Relaxed structures from a DFT study of an O vacancy near the interface of amorphous Al2O3 on amorphous InGaZn4O7

They can include metastable forms and reference structures, such as a clean host or a free molecule. Learned potentials proposed many of the starting structures, and made any amorphous part.

A reaction's end (Al52Ga11H2In11O154Zn44, charge +2), relaxed in r2SCAN:
274
Lattice="11 0 0 0 11 0 0 0 25.5228" pbc="T T T"
O 2.251 0.526 0.099
O 8.506 7.729 0.128
Al 3.67 1.557 0.229
Zn 2.277 7.077 0.427
Al 10.857 4.556 0.454
Zn 10.515 7.902 0.452
Ga 6.665 0.571 0.591
Zn 5.096 8.752 0.559
O 7.046 9.803 0.716
In 7.645 5.737 0.804
O 3.2 8.983 0.859
Zn 8.682 2.379 1.371
O 3.143 5.67 1.393
O 6.082 7.256 1.531
O 10.472 1.59 1.688
O 4.083 2.002 1.873
O 0.94 7.591 2.059
O 6.964 1.371 2.218
O 7.718 3.948 2.178
O 0.011 4.475 2.21
In 7.828 8.417 2.167
Zn 4.552 6.521 2.482
O 8.791 6.531 2.507
Zn 1.534 5.684 2.598
In 5.784 3.097 2.693
Zn 2.399 8.918 2.717
Zn 10.77 10.944 2.72
O 9.634 9.342 2.93
Ga 3.104 0.958 3.143
Zn 0.393 2.731 3.142
O 1.714 10.706 3.077
O 4.91 4.858 3.429
Zn 10.603 7.684 3.55
In 9.004 4.81 3.704
O 3.846 7.91 3.661
O 7.052 9.492 3.73
Zn 6.428 0.413 3.842
O 4.5 10.944 3.776
O 2.193 2.43 3.858
O 2.013 5.474 4.481
Zn 5.311 8.925 4.509
O 5.377 2.428 4.645
Ga 8.778 10.007 4.621
O 10.355 0.191 4.733
O 10.259 3.349 4.703
In 3.409 3.83 4.829
O 1.015 8.378 4.828
Zn 5.76 5.777 4.952
O 10.003 6.303 5.023
Zn 2.675 7.286 5.122
Zn 1.1 10.357 5.223
O 7.598 5.012 5.304
O 7.746 0.409 5.357
O 6.433 7.408 5.622
Zn 4.476 0.65 5.676
In 0.418 4.824 5.759
O 9.039 8.64 5.82
Zn 9.508 1.594 5.885
Ga 8.206 6.881 5.959
O 2.6 0.321 6.103
O 4.693 4.684 6.184
O 5.085 9.799 6.226
In 6.52 3.271 6.282
O 1.912 3.588 6.649
In 10.866 7.972 6.622
O 3.366 7.722 6.845
Zn 6.741 10.768 6.926
Zn 1.609 1.636 6.999
O 8.29 2.478 7.126
O 5.572 1.433 7.17
Zn 5.468 8.18 7.305
O 0.911 9.591 7.329
Zn 3.016 9.648 7.293
O 0.65 6.17 7.42
O 10.795 1.496 7.547
O 8.815 6.874 7.756
Zn 4.741 5.095 8.073
Zn 2.447 6.787 8.217
O 6.298 3.999 8.294
O 6.817 9.522 8.392
Zn 9.762 2.859 8.514
Ga 2.032 3.819 8.522
Zn 4.294 1.157 8.598
O 5.652 6.735 8.559
Zn 0.136 10.843 8.576
Zn 7.022 2.256 8.777
O 2.635 2.111 8.892
Zn 7.353 5.602 8.886
Zn 10.282 5.707 8.922
O 3.924 10.271 8.916
O 3.149 5.108 9.162
In 8.413 8.47 9.223
O 8.845 4.442 9.33
O 0.441 3.987 9.383
O 9.616 10.118 9.619
O 2.358 7.719 9.831
O 5.737 1.318 9.975
O 8.61 1.998 10.024
Zn 5.728 10.171 10.037
O 10.432 7.131 10.234
O 1.219 10.954 10.209
O 7.561 7.015 10.442
Zn 5.569 7.248 10.413
Ga 8.617 0.321 10.738
In 2.882 9.578 10.652
In 2.177 1.671 10.969
Ga 1.083 7.236 11.024
Ga 8.444 3.627 11.067
Zn 3.48 5.076 11.215
O 4.79 8.81 11.242
O 7.291 10.196 11.205
O 6.625 3.858 11.319
Zn 0.439 4.34 11.346
Ga 5.446 2.426 11.387
Zn 10.863 9.994 11.361
O 3.746 3.154 11.588
Zn 9.007 6.87 11.743
O 3.47 0.267 11.818
O 9.638 4.864 11.81
O 4.953 6.089 11.934
O 1.707 5.737 12.006
O 1.21 8.785 12.015
O 0.725 2.596 12.145
O 9.767 0.345 12.161
Zn 6.478 5.236 12.741
O 9.399 8.556 12.674
O 8.422 2.554 12.838
Zn 4.726 7.784 12.945
Zn 7.807 9.579 12.95
O 5.63 1.541 13.109
Ga 10.158 1.917 13.104
Al 4.109 0.485 13.411
O 8.017 6.133 13.568
Zn 0.035 8.525 13.635
Zn 9.686 5.181 13.746
O 3.007 7.478 13.843
Zn 4.249 3.235 13.918
Al 1.977 6.029 13.963
O 6.373 8.26 14.03
Ga 7.087 2.349 14.081
Zn 1.538 2.579 14.118
O 0.195 6.589 14.15
O 2.662 4.374 14.183
O 3.187 1.611 14.303
O 10.465 3.586 14.35
O 6.135 3.993 14.292
O 4.239 9.926 14.321
O 0.155 1.129 14.392
O 7.234 10.63 14.53
O 1.233 9.524 14.827
Al 7.618 7.257 14.878
Al 2.864 8.853 14.916
Al 5.844 9.684 15.117
Al 0.331 10.878 15.526
O 7.748 1.845 15.754
O 9.099 7.673 15.82
Al 8.145 0.146 15.931
O 4.316 5.661 15.923
O 1.778 5.994 15.942
Al 5.817 4.68 15.996
Al 0.097 6.662 15.973
O 9.681 10.304 15.99
O 4.525 3.209 16.137
Al 10.677 3.641 16.067
Al 2.906 4.398 16.056
O 1.436 3.189 16.207
O 6.882 6.266 16.154
O 10.043 5.302 16.468
O 5.28 0.136 16.564
O 3.172 8.347 16.574
O 6.536 8.891 16.554
O 0.908 0.43 17.01
O 7.277 4.063 17.011
Al 9.668 8.846 17.011
Al 4.763 1.76 17.09
O 0.282 8.105 17.064
O 9.783 2.742 17.234
Al 8.414 5.391 17.258
Al 3.449 6.467 17.309
Al 1.563 1.914 17.447
Al 7.896 2.43 17.549
Al 6.37 7.452 17.648
O 7.731 0.052 17.709
O 2.991 4.708 17.84
Al 1.865 8.581 17.782
Al 6.117 10.228 17.84
O 3.23 1.502 17.985
O 6.052 2.259 18.273
O 5.026 6.477 18.293
O 7.828 6.68 18.405
O 2.402 7.147 18.612
O 9.292 9.244 18.727
O 1.012 2.873 18.835
O 5.793 8.82 18.816
O 2.08 9.962 18.822
O 9.127 4.557 18.976
Al 10.128 3.028 19.085
O 8.741 1.845 19.167
Al 8.87 0.049 19.298
Al 3.14 0.3 19.282
Al 2.356 4.064 19.291
O 4.846 10.904 19.617
Al 5.626 3.186 19.706
Al 8.056 5.622 19.82
Al 5.136 6.143 20.018
O 3.829 3.284 20.092
O 6.408 4.83 20.072
O 0.524 8.18 20.088
Al 9.788 8.265 20.14
O 1.211 5.134 20.192
O 10.575 0.063 20.296
Al 1.966 6.905 20.312
Al 4.774 9.008 20.277
Al 1.125 9.901 20.432
O 7.59 10.728 20.568
O 3.575 5.853 20.708
O 2.225 0.411 20.793
O 8.983 6.768 20.785
O 3.072 8.628 20.87
O 10.581 2.933 20.954
O 5.712 7.515 20.953
Al 6.008 0.416 21.052
O 5.769 2.177 21.137
Al 0.676 4.17 21.55
Al 10.658 1.297 21.637
O 9.41 9.067 21.689
O 5.245 9.869 21.842
Al 4.097 2.857 21.872
O 1.775 6.788 22.151
Al 8.305 10.387 22.22
O 2.255 3.536 22.272
O 1.051 9.652 22.326
O 9.13 1.015 22.442
Al 3.453 5.765 22.503
Al 8.785 7.288 22.484
Al 2.293 0.368 22.565
O 4.873 4.42 22.645
Al 5.656 8.23 22.637
O 3.894 1.268 22.73
Al 2.609 8.428 22.661
O 6.7 0.433 22.93
O 10.8 4.891 22.935
O 0.808 1.227 23.045
O 4.164 7.345 23.028
O 7.379 8.19 23.008
O 7.966 5.731 23.059
O 7.796 3.35 23.198
Al 6.504 4.611 23.393
O 10.308 7.516 23.435
Al 10.581 9.321 23.435
Al 7.89 1.64 23.512
Al 4.95 10.81 23.539
Al 9.156 4.516 23.567
O 3.166 10.057 23.578
Al 0.812 6.482 23.677
O 8.897 9.971 23.927
Al 2.065 3.625 24.062
O 2.523 5.354 24.051
O 1.863 7.998 24.304
O 5.677 9.216 24.26
H 4.398 7.04 24.71
Al 7.599 8.99 24.664
O 3.482 3.051 24.904
O 0.703 3.267 25.114
O 6.102 4.883 25.102
O 0.278 9.743 25.119
Al 2.124 9.745 25.132
O 5.071 0.651 25.177
O 7.967 1.546 25.251
O 9.202 4.486 25.343
Zn 0.467 1.283 25.372
O 0.385 6.133 25.42
H 4.641 6.843 25.413
Zn 4.164 4.779 25.492

A reaction's end (Al52Ga11H2In11O154Zn44, charge +2), relaxed in r2SCAN:
274
Lattice="11 0 0 0 11 0 0 0 25.5228" pbc="T T T"
O 2.185 0.338 -0.002
Al 3.621 1.361 0.05
Zn 3.342 4.399 0.073
Zn 0.541 1.301 0.231
H 5.523 5.29 0.247
O 8.605 7.749 0.246
Zn 5.073 8.572 0.316
Al 10.712 4.566 0.352
Zn 2.222 7.025 0.441
Ga 6.614 0.456 0.538
Zn 10.578 7.947 0.485
O 6.923 9.658 0.601
O 3.224 8.844 0.779
In 7.816 5.784 0.9
O 5.972 6.934 1.154
Zn 8.624 2.223 1.485
O 2.971 5.612 1.467
O 4.026 1.938 1.686
O 10.432 1.546 1.859
O 7.761 3.927 2.126
O 10.821 4.484 2.147
O 0.884 7.622 2.121
In 7.807 8.486 2.144
O 6.873 1.317 2.155
Zn 4.492 6.485 2.399
In 5.729 3.125 2.495
Zn 1.329 5.709 2.632
O 8.605 6.589 2.692
Zn 2.426 8.928 2.662
O 9.585 9.371 2.947
O 1.734 10.707 2.946
Zn 10.806 10.891 2.853
Ga 3.087 0.979 3.051
Zn 0.353 2.775 3.181
O 4.895 4.858 3.364
Zn 10.547 7.735 3.647
O 3.846 7.883 3.606
In 8.975 4.778 3.749
O 6.971 9.55 3.664
O 2.2 2.469 3.765
O 4.425 10.988 3.803
Zn 6.337 0.545 3.901
O 5.5 2.459 4.488
O 1.967 5.476 4.469
Zn 5.298 8.908 4.497
Ga 8.696 10.021 4.617
O 10.249 3.337 4.74
O 10.319 0.162 4.81
In 3.393 3.849 4.774
Zn 5.754 5.746 4.9
O 0.965 8.377 4.91
O 10.003 6.259 5.039
Zn 2.641 7.309 5.102
O 7.58 5.005 5.334
O 7.702 0.415 5.366
Zn 0.985 10.304 5.407
O 6.385 7.389 5.594
Zn 4.342 0.547 5.7
O 9.008 8.592 5.71
In 0.413 4.819 5.801
Zn 9.483 1.576 5.947
Ga 8.158 6.87 5.945
O 4.677 4.659 6.138
O 2.496 0.265 6.179
O 5.095 9.774 6.209
In 6.481 3.23 6.254
O 1.911 3.585 6.655
In 10.766 7.928 6.704
O 3.323 7.739 6.84
Zn 6.68 10.81 6.949
O 5.442 1.448 7.072
Zn 1.602 1.65 7.082
O 8.24 2.448 7.165
Zn 5.435 8.19 7.304
O 0.803 9.553 7.42
Zn 2.911 9.613 7.404
O 0.64 6.15 7.46
O 10.768 1.507 7.585
O 8.846 6.958 7.733
Zn 4.721 5.114 8.03
Zn 2.422 6.803 8.236
O 6.276 4.022 8.256
O 6.792 9.565 8.414
Ga 2.022 3.853 8.539
Zn 4.284 1.194 8.609
Zn 9.759 2.876 8.559
O 5.64 6.751 8.553
Zn 0.095 10.871 8.652
Zn 7.047 2.339 8.828
O 2.612 2.136 8.897
Zn 7.315 5.615 8.923
O 3.898 10.306 8.929
Zn 10.275 5.727 8.975
O 3.149 5.143 9.152
In 8.395 8.521 9.249
O 8.824 4.478 9.332
O 0.43 4.006 9.408
O 9.571 10.173 9.681
O 2.341 7.778 9.828
O 5.739 1.382 9.956
O 8.615 2.052 10.079
Zn 5.72 10.22 10.074
O 10.425 7.189 10.234
O 1.202 10.995 10.257
O 7.546 7.052 10.444
Zn 5.542 7.282 10.413
In 2.871 9.625 10.698
Ga 8.598 0.381 10.822
In 2.171 1.718 10.996
Ga 1.074 7.296 11.04
Ga 8.45 3.687 11.114
Zn 3.472 5.124 11.248
O 4.783 8.846 11.248
O 6.624 3.924 11.317
O 7.255 10.274 11.275
Ga 5.436 2.49 11.386
Zn 0.437 4.407 11.38
Zn 10.829 10.031 11.43
O 3.732 3.203 11.527
O 3.514 0.331 11.805
O 9.633 4.953 11.825
Zn 8.995 6.946 11.764
O 4.948 6.146 11.948
O 1.704 5.8 12.022
O 1.212 8.832 12.043
O 9.781 0.432 12.211
O 0.735 2.673 12.16
O 9.418 8.652 12.642
Zn 6.482 5.311 12.756
O 8.452 2.652 12.862
Zn 4.739 7.846 12.983
Zn 7.763 9.582 13.009
O 5.656 1.624 13.107
Ga 10.186 2.006 13.143
Al 4.14 0.546 13.409
O 8.011 6.231 13.595
Zn 0.022 8.592 13.685
Zn 9.673 5.281 13.784
O 3.007 7.544 13.858
Zn 4.3 3.292 14.011
Al 1.993 6.092 14.004
Ga 7.109 2.435 14.094
Zn 1.58 2.683 14.141
O 6.353 8.32 14.084
O 2.704 4.445 14.202
O 0.208 6.668 14.204
O 3.212 1.678 14.283
O 6.174 4.081 14.31
O 4.232 9.986 14.309
O 0.216 1.247 14.413
O 10.498 3.71 14.374
O 7.211 10.648 14.569
O 1.236 9.624 14.839
Al 2.86 8.93 14.921
Al 7.583 7.313 14.951
Al 5.795 9.76 15.211
Al 0.356 10.995 15.55
O 7.785 1.899 15.741
O 9.06 7.811 15.828
Al 8.123 0.192 15.945
O 9.7 10.418 15.945
Al 5.875 4.779 16.03
O 4.342 5.721 15.97
O 1.812 6.043 15.97
Al 0.153 6.72 16.033
O 4.566 3.271 16.13
Al 10.725 3.764 16.092
Al 2.95 4.457 16.106
O 1.47 3.271 16.236
O 6.851 6.364 16.225
O 5.308 0.172 16.517
O 10.076 5.41 16.559
O 3.185 8.427 16.575
O 6.382 8.912 16.661
O 7.354 4.143 16.98
Al 9.713 8.966 16.962
O 0.874 0.527 17.068
Al 4.801 1.795 17.059
O 0.312 8.195 17.064
O 9.828 2.843 17.228
Al 3.478 6.53 17.352
Al 1.579 2.005 17.495
Al 7.926 2.52 17.51
Al 8.493 5.393 17.486
O 7.716 0.045 17.701
Al 6.412 7.475 17.763
Al 1.903 8.665 17.792
O 3.249 1.54 17.902
O 3.046 4.762 17.888
Al 6.059 10.265 17.923
O 6.12 2.321 18.191
O 4.998 6.59 18.392
O 7.757 6.613 18.566
O 2.4 7.22 18.613
O 9.433 9.425 18.667
O 2.172 10.029 18.836
O 1.061 2.951 18.9
O 5.968 8.849 19.029
O 8.749 1.912 19.099
Al 10.158 3.077 19.072
O 9.146 4.582 19.057
Al 8.903 0.147 19.216
Al 3.27 0.355 19.214
O 5.025 0.107 19.305
Al 2.456 4.188 19.402
Al 5.688 3.124 19.682
O 3.882 3.136 20.035
Al 5.162 5.976 20.028
O 6.412 4.718 20.056
O 1.125 5.294 20.07
Al 8.164 5.609 20.117
Al 9.943 8.492 20.065
O 0.672 8.399 20.173
O 10.624 0.231 20.277
Al 1.994 6.975 20.314
Al 1.142 10.132 20.405
O 9.301 6.97 20.487
Al 4.969 8.728 20.478
O 3.556 5.634 20.627
O 7.724 10.838 20.553
O 2.399 0.435 20.774
Al 6.063 0.372 20.8
O 10.501 3.02 20.934
O 3.269 8.381 20.976
O 5.823 2.083 21.112
O 5.821 7.248 21.12
Al 0.573 4.327 21.397
O 5.291 10.005 21.643
Al 10.713 1.42 21.662
O 9.419 9.148 21.667
Al 4.135 2.636 21.77
O 2.199 3.72 22.023
O 8.367 5.485 22.031
O 1.823 6.655 22.142
Al 9.012 7.248 22.211
Al 8.367 10.517 22.219
O 0.911 10.057 22.362
Al 3.257 5.354 22.459
Al 2.313 0.31 22.564
O 9.224 1.129 22.569
O 4.67 4.095 22.704
Al 2.932 8.092 22.742
O 3.915 1.161 22.756
O 1.039 1.611 22.94
Al 5.884 7.391 22.919
O 6.811 0.352 23.005
O 10.819 4.767 22.968
O 4.206 6.849 23.167
O 7.618 7.715 23.168
Al 9.027 4.523 23.306
O 10.425 7.475 23.288
O 7.555 3.38 23.402
Al 10.578 9.298 23.372
Al 5.045 10.629 23.353
O 3.234 9.859 23.486
Al 7.878 1.648 23.589
Al 1.636 3.236 23.747
Al 6.058 4.307 23.71
Al 0.827 6.362 23.673
H 6.479 5.86 23.802
O 8.896 9.908 23.897
O 5.752 8.909 24.033
O 2.252 5.083 24.051
O 1.934 7.865 24.251
Al 7.683 8.833 24.588
O 3.066 2.756 24.735
Al 2.121 9.588 25.012
O 5.045 0.438 25.077
O 0.431 3.147 25.132
O 9.077 4.732 25.111
O 0.286 9.566 25.08
O 7.97 1.47 25.318
O 0.344 6.146 25.448
O 5.506 4.345 25.492

A reaction's end (Al52Ga11H2In11O154Zn44, charge +2), relaxed in r2SCAN:
274
Lattice="11 0 0 0 11 0 0 0 25.5228" pbc="T T T"
O 2.249 0.529 0.099
O 8.504 7.733 0.127
Al 3.668 1.56 0.228
Zn 2.276 7.08 0.427
Al 10.854 4.56 0.453
Zn 10.513 7.907 0.45
Ga 6.663 0.575 0.59
Zn 5.095 8.755 0.559
O 7.044 9.807 0.716
In 7.642 5.741 0.804
O 3.199 8.986 0.859
Zn 8.682 2.381 1.37
O 3.141 5.673 1.393
O 6.081 7.26 1.531
O 10.472 1.593 1.687
O 4.082 2.006 1.872
O 0.939 7.595 2.058
O 6.964 1.374 2.217
O 7.716 3.951 2.177
O 0.009 4.479 2.209
In 7.827 8.42 2.165
Zn 4.55 6.524 2.482
O 8.789 6.534 2.505
Zn 1.531 5.687 2.597
In 5.784 3.099 2.692
Zn 2.398 8.921 2.716
Zn 10.77 10.948 2.717
O 9.634 9.345 2.928
Ga 3.104 0.962 3.142
Zn 0.393 2.733 3.14
O 1.714 10.71 3.076
O 4.909 4.861 3.427
Zn 10.603 7.687 3.549
In 9.004 4.813 3.702
O 3.846 7.913 3.66
O 7.052 9.494 3.73
Zn 6.428 0.415 3.841
O 4.501 10.947 3.775
O 2.193 2.434 3.857
O 2.012 5.477 4.479
Zn 5.311 8.928 4.508
O 5.376 2.432 4.645
Ga 8.778 10.011 4.62
O 10.355 0.195 4.731
O 10.259 3.353 4.702
In 3.409 3.834 4.828
O 1.016 8.382 4.826
Zn 5.76 5.781 4.95
O 10.003 6.307 5.021
Zn 2.675 7.288 5.122
Zn 1.101 10.361 5.221
O 7.598 5.016 5.302
O 7.746 0.412 5.356
O 6.432 7.411 5.621
Zn 4.477 0.655 5.675
In 0.418 4.827 5.758
O 9.039 8.643 5.82
Zn 9.508 1.598 5.883
Ga 8.206 6.884 5.957
O 2.601 0.326 6.102
O 4.693 4.688 6.182
O 5.085 9.803 6.226
In 6.52 3.275 6.28
O 1.911 3.592 6.648
In 10.867 7.976 6.62
O 3.366 7.726 6.844
Zn 6.741 10.771 6.925
Zn 1.608 1.639 6.997
O 8.29 2.482 7.125
O 5.573 1.437 7.169
Zn 5.469 8.183 7.304
O 0.911 9.595 7.327
Zn 3.017 9.652 7.291
O 0.649 6.174 7.419
O 10.795 1.5 7.546
O 8.813 6.876 7.754
Zn 4.74 5.098 8.071
Zn 2.446 6.791 8.216
O 6.297 4.003 8.293
O 6.818 9.525 8.391
Zn 9.761 2.863 8.512
Ga 2.031 3.823 8.521
Zn 4.293 1.161 8.597
O 5.652 6.739 8.558
Zn 0.135 10.847 8.575
Zn 7.021 2.26 8.775
O 2.635 2.115 8.891
Zn 7.353 5.606 8.884
Zn 10.281 5.711 8.92
O 3.924 10.274 8.915
O 3.148 5.112 9.161
In 8.414 8.473 9.221
O 8.844 4.446 9.329
O 0.44 3.991 9.382
O 9.615 10.122 9.618
O 2.357 7.723 9.829
O 5.735 1.322 9.975
O 8.609 2.002 10.023
Zn 5.728 10.175 10.036
O 10.431 7.135 10.232
O 1.218 10.958 10.207
O 7.56 7.019 10.441
Zn 5.569 7.251 10.412
Ga 8.616 0.325 10.736
In 2.881 9.582 10.651
In 2.176 1.675 10.968
Ga 1.081 7.24 11.023
Ga 8.442 3.631 11.066
Zn 3.478 5.08 11.214
O 4.788 8.813 11.241
O 7.289 10.202 11.205
O 6.624 3.862 11.319
Zn 0.437 4.344 11.345
Ga 5.445 2.43 11.386
Zn 10.863 9.999 11.359
O 3.744 3.158 11.587
Zn 9.005 6.874 11.742
O 3.469 0.27 11.817
O 9.637 4.868 11.81
O 4.952 6.093 11.933
O 1.706 5.741 12.005
O 1.208 8.789 12.014
O 0.723 2.6 12.144
O 9.767 0.349 12.159
Zn 6.476 5.24 12.74
O 9.397 8.559 12.674
O 8.42 2.558 12.837
Zn 4.724 7.789 12.944
Zn 7.806 9.584 12.949
O 5.627 1.546 13.109
Ga 10.156 1.921 13.103
Al 4.107 0.489 13.41
O 8.015 6.136 13.568
Zn 0.034 8.53 13.634
Zn 9.685 5.186 13.746
O 3.006 7.482 13.843
Zn 4.247 3.238 13.918
Al 1.975 6.033 13.963
O 6.371 8.264 14.03
Ga 7.085 2.353 14.08
Zn 1.536 2.584 14.117
O 0.193 6.593 14.15
O 2.66 4.378 14.183
O 3.184 1.615 14.302
O 10.463 3.59 14.349
O 6.133 3.997 14.292
O 4.238 9.931 14.321
O 0.152 1.133 14.392
O 7.233 10.635 14.529
O 1.231 9.528 14.826
Al 7.616 7.261 14.877
Al 2.862 8.857 14.915
Al 5.842 9.688 15.116
Al 0.329 10.882 15.525
O 7.746 1.849 15.754
O 9.097 7.677 15.82
Al 8.143 0.151 15.931
O 4.314 5.665 15.923
O 1.776 5.998 15.942
Al 5.815 4.684 15.996
Al 0.096 6.666 15.973
O 9.679 10.308 15.99
O 4.523 3.213 16.137
Al 10.675 3.645 16.067
Al 2.904 4.402 16.056
O 1.434 3.193 16.207
O 6.88 6.27 16.153
O 10.041 5.306 16.468
O 5.278 0.14 16.564
O 3.17 8.352 16.574
O 6.534 8.895 16.553
O 0.906 0.434 17.009
O 7.275 4.067 17.011
Al 9.665 8.85 17.011
Al 4.76 1.764 17.091
O 0.28 8.11 17.063
O 9.78 2.746 17.234
Al 8.412 5.395 17.258
Al 3.447 6.471 17.308
Al 1.561 1.918 17.447
Al 7.893 2.434 17.549
Al 6.367 7.456 17.648
O 7.728 0.056 17.709
O 2.989 4.712 17.84
Al 1.863 8.585 17.782
Al 6.116 10.232 17.838
O 3.228 1.506 17.985
O 6.05 2.263 18.274
O 5.023 6.481 18.293
O 7.826 6.684 18.405
O 2.4 7.151 18.611
O 9.29 9.248 18.727
O 1.01 2.876 18.835
O 5.79 8.825 18.815
O 2.078 9.966 18.822
O 9.124 4.561 18.976
Al 10.126 3.032 19.085
O 8.738 1.849 19.167
Al 8.868 0.052 19.298
Al 3.137 0.305 19.282
Al 2.353 4.068 19.291
O 4.843 10.909 19.619
Al 5.623 3.19 19.707
Al 8.053 5.626 19.82
Al 5.134 6.148 20.017
O 3.827 3.287 20.092
O 6.405 4.834 20.073
O 0.521 8.184 20.087
Al 9.786 8.269 20.14
O 1.208 5.138 20.192
O 10.572 0.067 20.296
Al 1.963 6.909 20.312
Al 4.771 9.013 20.276
Al 1.123 9.905 20.432
O 7.588 10.731 20.568
O 3.573 5.856 20.707
O 2.222 0.417 20.793
O 8.98 6.773 20.785
O 3.069 8.632 20.869
O 10.579 2.936 20.954
O 5.71 7.52 20.952
Al 6.005 0.42 21.052
O 5.766 2.181 21.137
Al 0.673 4.174 21.549
Al 10.655 1.3 21.637
O 9.41 9.071 21.689
O 5.243 9.873 21.842
Al 4.094 2.86 21.872
O 1.773 6.791 22.15
Al 8.302 10.389 22.221
O 2.251 3.538 22.272
O 1.05 9.656 22.325
O 9.126 1.019 22.441
Al 3.451 5.769 22.502
Al 8.783 7.292 22.484
Al 2.29 0.371 22.566
O 4.87 4.424 22.645
Al 5.654 8.234 22.636
O 3.891 1.271 22.73
Al 2.607 8.431 22.661
O 6.697 0.437 22.93
O 10.797 4.896 22.934
O 0.804 1.229 23.047
O 4.162 7.349 23.027
O 7.377 8.198 23.005
O 7.963 5.737 23.06
O 7.793 3.355 23.197
Al 6.501 4.615 23.393
O 10.306 7.52 23.435
Al 10.579 9.325 23.434
Al 7.887 1.645 23.51
Al 4.947 10.813 23.539
Al 9.153 4.52 23.566
O 3.164 10.06 23.578
Al 0.81 6.486 23.676
O 8.895 9.975 23.927
Al 2.063 3.629 24.062
O 2.521 5.358 24.051
O 1.861 8.001 24.303
O 5.675 9.219 24.26
H 4.397 7.044 24.708
Al 7.597 8.995 24.663
O 3.479 3.054 24.903
O 0.7 3.271 25.113
O 6.099 4.886 25.102
O 0.277 9.746 25.119
Al 2.122 9.748 25.132
O 5.069 0.654 25.176
O 7.964 1.551 25.249
O 9.2 4.49 25.342
Zn 0.466 1.286 25.367
O 0.383 6.137 25.42
H 4.642 6.845 25.41
Zn 4.161 4.781 25.492
